Relaxed structures from a DFT study of C on As's site at the As core of the perfect 60° dislocation in GaAs (F-43m)

They can include metastable forms and reference structures, such as a clean host or a free molecule. Learned potentials proposed many of the starting structures, and made any amorphous part.

The defect in the dipole's cell (As287CGa288, net moment 1 μB), relaxed in r2SCAN:
576
Lattice="18.9511 -19.7375 -0.8986 22.6495 19.7375 0.508 0 0 16.0337" pbc="T T T"
As 24.819 -0.433 -0.22
As 23.011 -3.71 0.017
Ga 18.333 -2.876 0.004
Ga 25.317 -2.87 0.019
Ga 23.179 -6.175 0.142
As 16.095 -3.746 0.091
As 20.656 -16.862 0.201
Ga 23.04 -16.037 0.206
As 23.195 -13.567 0.232
As 25.609 -10.284 0.23
Ga 20.929 -9.456 0.218
As 20.872 -6.994 0.161
As 27.956 -6.92 0.209
Ga 16.264 -6.194 0.219
As 30.335 -3.432 0.19
Ga 16.132 -16.039 0.258
As 16.28 -13.585 0.315
Ga 25.559 -12.779 0.251
Ga 18.584 -12.743 0.257
As 18.623 -10.285 0.259
Ga 27.951 -9.44 0.275
As 14.023 -7.096 0.347
Ga 30.297 -5.989 0.274
As 11.18 -0.816 0.343
Ga 14.077 -9.511 0.361
Ga 11.649 -3.201 0.355
As 11.782 -10.286 0.5
Ga 32.878 -2.735 0.491
Ga 9.452 -6.321 0.638
As 7.157 -7.049 0.713
As 40.438 -0.437 0.653
As 33.509 -0.315 0.729
Ga 35.923 0.448 0.684
As 9.415 -3.932 0.814
As 36.466 2.872 0.828
Ga 5.153 -2.857 0.869
Ga 1.214 0.439 1.036
Ga 32.14 3.969 1
Ga 34.443 7.046 0.95
As 5.733 -0.457 1.066
As 29.904 3.108 1.139
As 32.131 6.357 1.052
As 8.835 2.636 1.186
Ga 27.562 7.077 1.236
Ga 29.813 10.282 1.155
Ga 11.309 3.451 1.307
As 11.313 6.001 1.271
Ga 13.648 6.924 1.337
As 13.655 9.446 1.282
As 27.522 9.496 1.25
Ga 22.974 10.282 1.347
Ga 25.33 13.587 1.331
Ga 8.209 0.139 1.367
Ga 25.444 3.744 1.414
As 18.405 6.155 1.415
As 25.313 6.189 1.351
Ga 20.712 6.985 1.406
As 20.669 9.445 1.376
Ga 16 10.273 1.351
As 23.026 12.737 1.374
As 16.062 12.762 1.354
Ga 18.423 13.559 1.393
As 25.494 16.035 1.408
As 16.252 2.839 1.484
As 23.209 2.861 1.509
Ga 18.556 3.69 1.503
As 18.622 16.024 1.452
Ga 20.999 16.865 1.457
As 14.417 -0.508 1.716
Ga 16.671 0.392 1.72
Ga 23.615 0.422 1.741
As 21.357 -0.44 1.766
As 28.272 -0.356 1.78
As 19.515 -3.716 2.03
Ga 21.792 -2.883 1.993
As 26.601 -3.656 2.068
Ga 14.93 -2.928 2.079
Ga 28.947 -2.77 2.124
Ga 30.271 0.903 2.065
As 17.209 -16.884 2.25
Ga 19.547 -16.026 2.213
Ga 22.045 -12.739 2.235
As 22.094 -10.272 2.225
Ga 24.425 -9.46 2.225
As 17.417 -7.011 2.223
As 24.388 -6.982 2.163
Ga 19.697 -6.172 2.158
Ga 26.714 -6.137 2.19
As 19.714 -13.566 2.254
Ga 15.186 -12.735 2.335
As 29.117 -10.313 2.301
Ga 17.483 -9.46 2.269
As 31.475 -6.883 2.31
As 12.793 -3.959 2.335
As 15.202 -10.302 2.363
Ga 12.894 -6.353 2.38
Ga 10.631 -9.52 2.528
Ga 33.853 -6.118 2.453
As 34.016 -3.633 2.502
As 10.609 -7.122 2.585
Ga 36.454 -2.859 2.564
Ga 6.099 -6.167 2.737
As 36.979 -0.429 2.679
Ga 39.366 0.42 2.668
As 6.204 -3.729 2.828
Ga 8.44 -2.747 2.828
Ga 32.577 0.732 2.777
Ga 35.467 3.793 2.854
As 35.54 6.216 2.934
As 10.951 -0.923 3.02
C 8.956 -0.757 3.029
As 2.282 -0.419 3.036
As 33.175 3.087 2.974
Ga 4.668 0.412 3.06
As 5.225 2.848 3.1
Ga 7.684 3.611 3.136
Ga 30.995 7.113 3.08
As 30.96 9.513 3.135
Ga 28.761 3.902 3.162
As 7.764 6.105 3.164
As 28.717 6.309 3.221
Ga 10.134 6.897 3.246
As 24.12 9.465 3.343
Ga 12.486 10.324 3.264
Ga 26.403 10.324 3.27
As 26.446 12.763 3.315
As 12.656 2.781 3.371
As 26.596 2.914 3.424
As 14.881 6.133 3.366
As 21.886 6.166 3.414
Ga 17.21 6.973 3.405
Ga 24.165 7.015 3.359
As 17.18 9.449 3.365
Ga 19.51 10.267 3.38
As 19.571 12.732 3.395
Ga 21.901 13.566 3.388
Ga 24.433 16.888 3.429
As 19.767 2.862 3.532
Ga 15.008 3.652 3.452
Ga 22.042 3.709 3.498
As 22.097 16.023 3.451
Ga 13.04 0.355 3.584
Ga 20.161 0.417 3.735
Ga 27.04 0.498 3.731
As 17.902 -0.443 3.75
As 24.819 -0.433 3.789
As 23.012 -3.711 4.027
Ga 18.336 -2.88 4.016
Ga 25.318 -2.87 4.029
As 16.096 -3.745 4.098
As 20.657 -16.862 4.208
Ga 23.042 -16.036 4.199
As 23.196 -13.566 4.238
As 25.609 -10.281 4.241
Ga 20.929 -9.456 4.228
As 20.873 -6.993 4.171
As 27.956 -6.918 4.219
Ga 16.264 -6.192 4.228
Ga 23.18 -6.176 4.152
As 30.335 -3.432 4.2
Ga 11.563 -3.046 4.242
Ga 16.131 -16.038 4.268
As 16.28 -13.584 4.326
Ga 25.56 -12.775 4.261
Ga 18.584 -12.742 4.266
As 18.624 -10.285 4.269
Ga 27.951 -9.438 4.286
Ga 30.298 -5.989 4.284
Ga 14.073 -9.496 4.388
As 14.018 -7.077 4.391
As 11.782 -10.283 4.509
Ga 32.878 -2.735 4.5
Ga 9.453 -6.319 4.59
As 7.156 -7.043 4.716
As 9.388 -3.923 4.701
As 40.441 -0.437 4.664
As 33.508 -0.315 4.739
Ga 8.343 0.15 4.718
Ga 35.921 0.449 4.694
Ga 5.176 -2.859 4.848
As 36.466 2.872 4.838
As 5.83 -0.473 5.007
Ga 1.218 0.438 5.047
Ga 32.14 3.971 5.01
Ga 34.444 7.048 4.961
As 8.863 2.651 5.095
As 29.904 3.11 5.148
As 32.132 6.359 5.061
Ga 27.563 7.079 5.243
Ga 29.813 10.287 5.159
Ga 11.324 3.493 5.317
As 11.314 6.027 5.279
Ga 13.655 6.933 5.348
As 13.658 9.452 5.289
As 27.523 9.499 5.257
Ga 25.336 13.59 5.335
Ga 25.445 3.746 5.422
As 18.407 6.157 5.423
As 25.314 6.191 5.36
Ga 20.713 6.987 5.414
As 20.671 9.447 5.383
Ga 16.003 10.277 5.36
Ga 22.976 10.284 5.354
As 23.031 12.739 5.38
As 16.064 12.765 5.362
Ga 18.425 13.561 5.402
As 25.509 16.038 5.412
As 16.254 2.848 5.495
As 23.21 2.862 5.518
Ga 18.56 3.692 5.513
As 18.623 16.025 5.462
Ga 21 16.865 5.467
As 14.374 -0.517 5.597
Ga 16.634 0.397 5.675
As 21.362 -0.44 5.775
As 28.271 -0.355 5.789
Ga 23.618 0.423 5.752
As 19.516 -3.717 6.04
Ga 21.793 -2.883 6.002
As 26.601 -3.656 6.077
Ga 14.895 -2.924 6.063
Ga 28.947 -2.769 6.133
Ga 30.27 0.904 6.076
Ga 19.549 -16.025 6.219
Ga 22.046 -12.74 6.242
As 22.096 -10.273 6.234
Ga 24.426 -9.46 6.235
As 17.418 -7.01 6.232
As 24.389 -6.981 6.173
Ga 19.698 -6.173 6.168
Ga 26.714 -6.137 6.2
As 17.21 -16.885 6.258
As 19.715 -13.565 6.263
Ga 15.186 -12.736 6.346
As 29.116 -10.313 6.311
Ga 17.484 -9.459 6.278
As 31.475 -6.883 6.319
As 12.689 -3.799 6.298
As 15.203 -10.303 6.375
Ga 12.844 -6.226 6.373
Ga 10.63 -9.49 6.525
Ga 33.853 -6.118 6.462
As 34.016 -3.633 6.511
As 10.591 -7.084 6.572
Ga 36.454 -2.858 6.572
Ga 6.075 -6.198 6.748
As 36.978 -0.428 6.688
Ga 39.364 0.419 6.675
As 6.162 -3.77 6.838
Ga 8.465 -3.071 6.795
Ga 32.576 0.732 6.787
Ga 35.467 3.793 6.863
As 35.541 6.216 6.943
As 9.104 -0.709 6.95
As 2.336 -0.421 7.02
Ga 4.751 0.411 7.019
As 33.175 3.088 6.983
As 5.233 2.848 7.092
Ga 7.687 3.561 7.099
Ga 30.997 7.122 7.087
As 30.963 9.525 7.142
Ga 28.761 3.907 7.17
As 7.773 6.073 7.154
As 28.719 6.314 7.229
As 12.669 2.726 7.348
Ga 10.134 6.897 7.259
Ga 12.486 10.323 7.273
Ga 26.395 10.309 7.279
As 26.427 12.743 7.324
As 26.597 2.916 7.432
As 14.882 6.134 7.375
As 21.882 6.161 7.423
Ga 17.21 6.974 7.414
Ga 24.161 7.009 7.368
As 17.181 9.45 7.373
As 24.113 9.458 7.351
Ga 19.511 10.269 7.388
As 19.575 12.734 7.402
Ga 21.906 13.567 7.394
Ga 24.448 16.892 7.43
Ga 13.16 0.264 7.532
As 19.763 2.86 7.542
Ga 14.987 3.651 7.455
Ga 22.038 3.705 7.507
As 22.108 16.024 7.457
As 17.868 -0.441 7.733
Ga 20.138 0.411 7.729
Ga 27.041 0.5 7.741
As 24.82 -0.432 7.799
As 23.012 -3.711 8.036
Ga 18.314 -2.876 8.011
Ga 25.318 -2.87 8.038
As 16.072 -3.742 8.089
As 20.665 -16.865 8.21
Ga 23.049 -16.04 8.203
As 23.199 -13.571 8.242
As 25.613 -10.294 8.244
Ga 20.931 -9.457 8.236
As 20.873 -6.995 8.18
As 27.956 -6.921 8.229
Ga 16.253 -6.186 8.228
Ga 23.181 -6.177 8.162
As 30.335 -3.433 8.209
Ga 16.133 -16.04 8.276
As 16.282 -13.587 8.334
Ga 25.567 -12.794 8.258
Ga 18.585 -12.742 8.275
As 18.625 -10.285 8.277
Ga 27.952 -9.441 8.296
Ga 30.298 -5.99 8.293
Ga 14.06 -9.466 8.378
As 13.992 -7.038 8.364
Ga 11.639 -3.034 8.381
As 11.126 -0.668 8.361
As 11.775 -10.269 8.508
Ga 32.878 -2.735 8.509
Ga 9.463 -6.356 8.623
As 7.156 -7.048 8.729
As 40.457 -0.439 8.66
As 33.509 -0.314 8.748
Ga 35.923 0.449 8.704
As 9.461 -3.975 8.756
As 36.466 2.874 8.848
Ga 5.178 -2.865 8.871
Ga 8.2 0.329 8.989
Ga 1.242 0.434 9.029
Ga 32.14 3.974 9.018
Ga 34.442 7.059 8.964
As 5.762 -0.456 9.055
As 8.847 2.744 9.143
As 32.131 6.363 9.068
As 29.904 3.111 9.156
Ga 29.812 10.283 9.17
Ga 11.361 3.464 9.308
As 11.319 6.011 9.283
Ga 27.562 7.076 9.252
As 13.658 9.451 9.299
As 27.521 9.495 9.267
Ga 25.333 13.588 9.346
Ga 25.443 3.743 9.431
As 18.406 6.157 9.432
As 25.313 6.188 9.368
Ga 13.652 6.931 9.355
Ga 20.712 6.986 9.423
As 20.669 9.446 9.392
Ga 16.003 10.277 9.368
Ga 22.974 10.283 9.363
As 23.028 12.738 9.39
As 16.065 12.764 9.37
Ga 18.427 13.561 9.409
As 25.507 16.039 9.422
As 16.252 2.843 9.499
As 23.207 2.861 9.527
Ga 18.554 3.692 9.52
As 18.627 16.024 9.468
Ga 21.006 16.864 9.47
As 14.443 -0.525 9.63
Ga 16.675 0.396 9.71
As 21.347 -0.44 9.777
As 28.272 -0.355 9.798
Ga 23.607 0.421 9.756
As 19.504 -3.714 10.038
Ga 21.783 -2.882 10.005
As 26.601 -3.657 10.086
Ga 14.923 -2.925 10.09
Ga 28.947 -2.769 10.142
Ga 30.27 0.906 10.085
Ga 19.555 -16.03 10.225
As 22.097 -10.277 10.242
Ga 24.431 -9.472 10.243
As 17.41 -7.006 10.234
As 24.391 -6.99 10.181
Ga 19.691 -6.171 10.171
Ga 26.714 -6.138 10.209
As 17.217 -16.888 10.263
As 19.719 -13.569 10.269
Ga 15.182 -12.728 10.345
Ga 22.051 -12.745 10.25
As 29.119 -10.321 10.32
Ga 17.48 -9.455 10.282
As 31.475 -6.884 10.328
As 15.196 -10.292 10.364
Ga 12.863 -6.27 10.401
As 12.742 -3.858 10.371
Ga 10.634 -9.511 10.545
Ga 33.854 -6.119 10.47
As 34.018 -3.634 10.518
As 10.603 -7.113 10.601
Ga 36.458 -2.859 10.578
As 36.989 -0.43 10.692
Ga 39.381 0.416 10.677
Ga 6.072 -6.207 10.761
Ga 8.455 -3.081 10.805
Ga 32.577 0.734 10.795
As 6.156 -3.778 10.857
Ga 35.465 3.8 10.869
As 35.537 6.225 10.949
As 2.293 -0.421 11.038
As 33.175 3.09 10.99
As 9.043 -0.713 11.089
Ga 4.677 0.426 11.051
As 5.222 2.854 11.111
Ga 30.996 7.119 11.097
Ga 7.667 3.603 11.151
Ga 28.76 3.904 11.178
As 7.768 6.097 11.179
As 28.718 6.311 11.238
As 30.962 9.519 11.153
Ga 10.142 6.885 11.267
Ga 12.486 10.321 11.282
Ga 26.393 10.306 11.288
As 26.424 12.741 11.335
As 12.668 2.711 11.358
As 26.596 2.914 11.44
As 14.878 6.127 11.383
As 21.881 6.161 11.432
Ga 17.205 6.97 11.422
Ga 24.16 7.008 11.377
As 17.179 9.447 11.381
As 24.112 9.456 11.36
Ga 19.508 10.266 11.397
As 19.571 12.731 11.411
Ga 21.902 13.565 11.404
Ga 24.44 16.886 11.442
Ga 13.137 0.248 11.52
As 19.761 2.859 11.55
Ga 14.987 3.641 11.462
Ga 22.036 3.705 11.516
As 22.101 16.022 11.466
Ga 20.149 0.412 11.748
Ga 27.035 0.498 11.747
As 17.887 -0.442 11.763
As 24.813 -0.433 11.805
As 23.007 -3.711 12.039
Ga 18.329 -2.878 12.026
Ga 25.313 -2.87 12.043
As 16.09 -3.745 12.113
As 20.662 -16.864 12.225
Ga 23.044 -16.038 12.224
Ga 20.929 -9.457 12.241
As 20.869 -6.994 12.183
As 27.956 -6.923 12.237
Ga 16.261 -6.189 12.243
Ga 23.178 -6.177 12.165
As 30.336 -3.433 12.217
Ga 16.134 -16.039 12.278
As 16.281 -13.585 12.332
As 23.198 -13.57 12.257
Ga 25.567 -12.795 12.289
Ga 18.585 -12.743 12.279
As 18.623 -10.284 12.281
As 25.613 -10.296 12.262
Ga 27.953 -9.445 12.304
Ga 30.298 -5.991 12.301
Ga 14.07 -9.495 12.388
As 14.013 -7.076 12.379
Ga 11.629 -3.037 12.396
As 11.117 -0.665 12.424
As 11.777 -10.275 12.531
Ga 32.88 -2.735 12.516
Ga 9.466 -6.36 12.639
As 7.157 -7.05 12.741
As 40.448 -0.44 12.677
Ga 35.928 0.449 12.706
As 9.454 -3.978 12.772
As 33.513 -0.315 12.753
Ga 5.171 -2.867 12.892
As 36.468 2.874 12.851
Ga 32.14 3.972 13.026
Ga 34.442 7.054 12.979
As 5.697 -0.449 13.074
Ga 8.115 0.306 13.107
Ga 1.228 0.436 13.058
As 32.131 6.36 13.078
As 8.826 2.719 13.17
As 29.904 3.11 13.165
Ga 29.811 10.282 13.18
Ga 11.345 3.433 13.32
As 11.316 5.991 13.296
Ga 27.561 7.075 13.26
As 13.655 9.445 13.307
As 27.52 9.494 13.275
Ga 25.443 3.743 13.439
As 18.402 6.152 13.44
As 25.312 6.187 13.377
Ga 13.648 6.923 13.363
Ga 20.709 6.983 13.431
As 20.667 9.444 13.401
Ga 16 10.273 13.377
Ga 22.972 10.28 13.372
As 23.025 12.736 13.399
As 16.063 12.762 13.379
Ga 18.424 13.559 13.419
Ga 25.329 13.586 13.357
As 25.502 16.036 13.434
As 16.244 2.835 13.51
As 23.207 2.86 13.535
Ga 18.549 3.687 13.529
As 18.624 16.023 13.477
Ga 21.002 16.863 13.481
As 14.411 -0.531 13.668
Ga 16.655 0.384 13.724
As 21.353 -0.441 13.793
As 28.27 -0.355 13.804
Ga 23.611 0.421 13.769
Ga 21.79 -2.883 14.016
As 19.513 -3.715 14.053
As 26.599 -3.656 14.092
Ga 14.929 -2.924 14.108
Ga 28.945 -2.769 14.148
Ga 30.271 0.903 14.087
Ga 19.549 -16.026 14.237
As 22.094 -10.274 14.249
Ga 24.425 -9.461 14.249
As 17.417 -7.01 14.246
As 24.387 -6.982 14.187
Ga 19.696 -6.172 14.182
Ga 26.713 -6.137 14.214
As 17.21 -16.883 14.272
As 19.714 -13.566 14.278
Ga 22.046 -12.742 14.261
As 29.117 -10.325 14.328
Ga 17.484 -9.46 14.292
As 31.474 -6.887 14.336
Ga 15.188 -12.742 14.354
As 15.205 -10.311 14.375
Ga 12.868 -6.307 14.399
As 12.762 -3.901 14.35
Ga 33.852 -6.12 14.479
As 34.016 -3.635 14.527
Ga 10.629 -9.501 14.563
As 10.594 -7.098 14.63
Ga 36.455 -2.859 14.587
As 36.981 -0.428 14.701
Ga 39.369 0.42 14.689
Ga 6.069 -6.203 14.769
Ga 8.461 -3.082 14.833
Ga 32.578 0.731 14.8
As 6.157 -3.777 14.874
Ga 35.467 3.792 14.877
As 33.176 3.087 14.997
As 35.541 6.214 14.957
As 2.293 -0.42 15.063
Ga 4.68 0.428 15.097
As 5.218 2.853 15.13
Ga 30.996 7.117 15.106
As 8.975 -0.715 15.206
Ga 7.678 3.553 15.199
Ga 28.761 3.904 15.187
As 7.771 6.066 15.205
As 28.718 6.311 15.247
As 30.961 9.518 15.162
Ga 10.135 6.88 15.275
Ga 12.484 10.318 15.29
Ga 26.392 10.306 15.296
As 26.423 12.739 15.344
As 12.656 2.708 15.396
As 26.597 2.914 15.449
As 14.876 6.125 15.391
As 21.881 6.16 15.44
Ga 17.205 6.968 15.43
Ga 24.16 7.007 15.385
As 17.178 9.445 15.39
As 24.111 9.455 15.369
Ga 19.508 10.265 15.405
As 19.571 12.731 15.42
Ga 21.901 13.565 15.414
Ga 14.983 3.641 15.474
Ga 22.036 3.704 15.524
As 22.097 16.022 15.476
Ga 24.434 16.889 15.453
Ga 13.229 0.282 15.637
As 19.762 2.858 15.557
As 17.877 -0.442 15.778
Ga 20.144 0.41 15.759
Ga 27.04 0.499 15.756
